Relaxed crystal structures

PtSe2 (Fd-3m), relaxed in HSE06:
{"group": "Fd-3m", "origin": 2, "cell": {"a": 10.453}, "sites": [["Pt", "16d", 0.5, 0.5, 0.5], ["Se", "32e", 0.2613, 0.2613, 0.2613]]}

PtSe2 (P63/m), relaxed in HSE06:
{"group": "P6_3/m", "cell": {"a": 11.002, "c": 3.731}, "sites": [["Pt", "6h", 0.6306, 0.9719, 0.25], ["Se", "6h", 0.5411, 0.1392, 0.25], ["Se", "6h", 0.1938, 0.9245, 0.25]]}

PtSeS (F-43m), relaxed in HSE06:
{"group": "F-43m", "cell": {"a": 10.224}, "sites": [["Pt", "16e", 0.6279, 0.6279, 0.6279], ["Se", "16e", 0.3843, 0.3843, 0.3843], ["S", "16e", 0.8603, 0.8603, 0.8603]]}

PtSe (P42/m), relaxed in HSE06:
{"group": "P4_2/m", "cell": {"a": 6.74, "c": 6.929}, "sites": [["Pt", "2e", 0, 0, 0.25], ["Pt", "2c", 0, 0.5, 0], ["Pt", "4j", 0.47, 0.2563, 0], ["Se", "8k", 0.1939, 0.3072, 0.2269]]}
